Relaxed surfaces of MnFe2Ge3 (Cmmm)

Miller indices refer to the conventional cell with roughly a = 5.0 Å, b = 8.7 Å, c = 4.1 Å. A slab's termination, or an adsorbate's site, needn't be the most stable one. Unless it was free, the lattice is the bulk crystal's, which may come from another functional.

A (001) slab with N added as an adsorbate (Fe24Ge36Mn12N, net moment 2 μB), relaxed in RPBE with the first 36 atoms held:
73
Lattice="7.5046 4.3857 0 -7.5046 4.3857 0 0 0 28.6917" pbc="T T F"
Ge 0 1.472 5.836
Ge -2.502 2.914 5.836
Ge 2.502 2.914 5.836
Ge -2.502 5.857 5.836
Ge 2.502 5.857 5.836
Ge 0 7.3 5.836
Mn 0 0 7.945
Ge -5.003 4.386 7.89
Mn -2.502 4.386 7.945
Ge 0 4.386 7.89
Mn 2.502 4.386 7.945
Ge 5.003 4.386 7.89
Fe -3.752 2.193 7.965
Fe -1.251 2.193 7.965
Fe 1.251 2.193 7.965
Fe 3.752 2.193 7.965
Fe -1.251 6.579 7.965
Fe 1.251 6.579 7.965
Ge 0 1.459 10.008
Ge -2.502 2.927 10.008
Ge 2.502 2.927 10.008
Ge -2.502 5.845 10.008
Ge 2.502 5.845 10.008
Ge 0 7.312 10.008
Mn 0 0 12.066
Fe -3.752 2.193 12.066
Fe -1.251 2.193 12.066
Fe 1.251 2.193 12.066
Fe 3.752 2.193 12.066
Ge -5.003 4.386 12.066
Mn -2.502 4.386 12.066
Ge 0 4.386 12.066
Mn 2.502 4.386 12.066
Ge 5.003 4.386 12.066
Fe -1.251 6.579 12.066
Fe 1.251 6.579 12.066
Ge 0 1.454 14.131
Ge -2.498 2.929 14.126
Ge 2.498 2.929 14.126
Ge -2.503 5.838 14.121
Ge 2.503 5.838 14.121
Ge 0 7.32 14.123
Fe -1.249 2.187 16.194
Fe 1.249 2.187 16.194
Ge -5 4.379 16.198
Mn -2.496 4.382 16.2
Ge 0 4.387 16.197
Mn 2.496 4.382 16.2
Ge 5 4.379 16.198
Fe -3.758 6.57 16.171
Fe -1.253 6.58 16.17
Fe 1.253 6.58 16.17
Fe 3.758 6.57 16.171
Mn 0 8.77 16.215
Ge -2.489 2.91 18.247
Ge 2.489 2.91 18.247
Ge -2.501 5.845 18.234
Ge 2.501 5.845 18.234
Ge 0 1.456 18.296
Ge 0 7.324 18.253
Fe -3.775 6.545 20.201
Fe 3.775 6.545 20.201
Fe -1.265 6.596 20.204
Fe 1.265 6.596 20.204
Fe -1.266 2.181 20.32
Fe 1.266 2.181 20.32
Mn -2.483 4.372 20.361
Mn 2.483 4.372 20.361
Mn 0 8.753 20.428
Ge -4.956 4.313 20.564
Ge 4.956 4.313 20.564
Ge 0 4.49 20.576
N 0.001 1.505 21.392
